Relaxed surfaces of RuPtZn6 (Fm-3m)

Miller indices refer to the conventional cell with roughly a = 7.6 Å. A slab's termination, or an adsorbate's site, needn't be the most stable one. Unless it was free, the lattice is the bulk crystal's, which may come from another functional.

A (111) slab (2 Pt, 2 Ru and 12 Zn atoms), relaxed in RPBE with the first 8 atoms held:
16
Lattice="5.4946 0 0 -2.7473 4.7585 0 0 0 21.1495" pbc="T T F"
Zn 1.376 0.794 5.806
Zn 4.119 0.794 5.806
Zn 2.747 3.17 5.806
Ru 0 3.172 6.156
Zn 0 1.586 8.203
Pt 2.747 1.586 8.203
Zn -1.374 3.965 8.203
Zn 1.374 3.965 8.203
Zn 2.747 0.022 10.425
Zn 1.393 2.368 10.425
Zn 4.102 2.368 10.425
Ru 0 0 10.468
Pt 0 3.172 12.527
Zn 1.382 0.798 12.781
Zn 4.112 0.798 12.781
Zn 2.747 3.162 12.781

A (111) slab with H added as an adsorbate (1 H, 2 Pt, 2 Ru and 12 Zn atoms), relaxed in RPBE with the first 8 atoms held:
17
Lattice="5.4946 0 0 -2.7473 4.7585 0 0 0 21.1495" pbc="T T F"
Zn 1.381 0.797 5.861
Zn 4.114 0.797 5.861
Zn 2.747 3.164 5.861
Pt 0 3.172 6.084
Ru 0 0 8.203
Zn 2.747 0 8.203
Zn -1.374 2.379 8.203
Zn 1.374 2.379 8.203
Zn -0.001 1.557 10.402
Zn -1.399 3.979 10.402
Zn 1.406 3.984 10.398
Pt 2.741 1.582 10.562
Ru 0.011 3.179 12.508
Zn 1.378 0.796 12.853
Zn 4.145 0.796 12.852
Zn 2.762 3.192 12.852
H 0.026 3.187 14.135

A (111) slab with S added as an adsorbate (2 Pt, 2 Ru, 1 S and 12 Zn atoms), relaxed in RPBE with the first 8 atoms held:
17
Lattice="5.4946 0 0 -2.7473 4.7585 0 0 0 21.1495" pbc="T T F"
Zn 1.381 0.797 5.861
Zn 4.114 0.797 5.861
Zn 2.747 3.164 5.861
Pt 0 3.172 6.084
Ru 0 0 8.203
Zn 2.747 0 8.203
Zn -1.374 2.379 8.203
Zn 1.374 2.379 8.203
Zn -1.424 3.96 10.367
Zn 1.424 3.96 10.367
Zn 0 1.554 10.472
Pt 2.747 1.444 10.883
Ru 0 3.364 12.46
Zn 2.747 3.28 12.695
Zn 1.434 0.694 13.169
Zn 4.06 0.694 13.169
S 0 1.995 14.419

A (111) slab with S added as an adsorbate (2 Pt, 2 Ru, 1 S and 12 Zn atoms), relaxed in RPBE with the first 8 atoms held:
17
Lattice="5.4946 0 0 -2.7473 4.7585 0 0 0 21.1495" pbc="T T F"
Zn 1.381 0.797 5.861
Zn 4.114 0.797 5.861
Zn 2.747 3.164 5.861
Pt 0 3.172 6.084
Ru 0 0 8.203
Zn 2.747 0 8.203
Zn -1.374 2.379 8.203
Zn 1.374 2.379 8.203
Zn 0.031 1.548 10.397
Zn -1.392 3.976 10.446
Zn 1.422 3.957 10.397
Pt 2.735 1.593 10.589
Ru 0.132 3.096 12.498
Zn 4.282 0.7 12.674
Zn 1.592 0.568 12.983
Zn 3.052 3.095 12.983
S 1.353 2.391 14.413

A (111) slab (2 Pt, 2 Ru and 12 Zn atoms), relaxed in RPBE with the first 8 atoms held:
16
Lattice="5.4946 0 0 -2.7473 4.7585 0 0 0 21.1495" pbc="T T F"
Zn 1.381 0.797 5.861
Zn 4.114 0.797 5.861
Zn 2.747 3.164 5.861
Pt 0 3.172 6.084
Ru 0 0 8.203
Zn 2.747 0 8.203
Zn -1.374 2.379 8.203
Zn 1.374 2.379 8.203
Zn 0 1.552 10.433
Pt 2.747 1.589 10.447
Zn -1.402 3.983 10.433
Zn 1.402 3.983 10.433
Ru 0 3.17 12.46
Zn 1.377 0.792 12.845
Zn 4.117 0.792 12.845
Zn 2.747 3.165 12.844
